Relaxed structures from a DFT study of a free-standing 0.59 nm thick (101) film of MoSi2 (I4/mmm); 6 atomic layers, both faces Si-terminated and cut 0.99 Å above the next Mo layer

They can include metastable forms, forms that only their symmetry keeps from distorting, and reference structures, such as a clean host or a free molecule. Many lattices were held, and may come from another functional.

A film (2 Mo and 4 Si atoms), relaxed in PBEsol:
6
Lattice="3.2033 0 0 1.6017 4.2253 0 0 0 20" pbc="T T F"
Si 1.602 2.926 7.727
Mo 3.203 1.136 8.575
Si 3.203 3.624 9.519
Si 1.602 1.816 10.481
Mo 3.203 0.078 11.425
Si 3.203 2.513 12.273

A film (2 Mo and 4 Si atoms), relaxed in r2SCAN:
6
Lattice="3.2033 0 0 1.6017 4.2253 0 0 0 20" pbc="T T F"
Si 1.602 2.931 7.727
Mo 3.203 1.147 8.566
Si 3.203 3.629 9.518
Si 1.602 1.811 10.482
Mo 3.203 0.068 11.434
Si 3.203 2.508 12.273
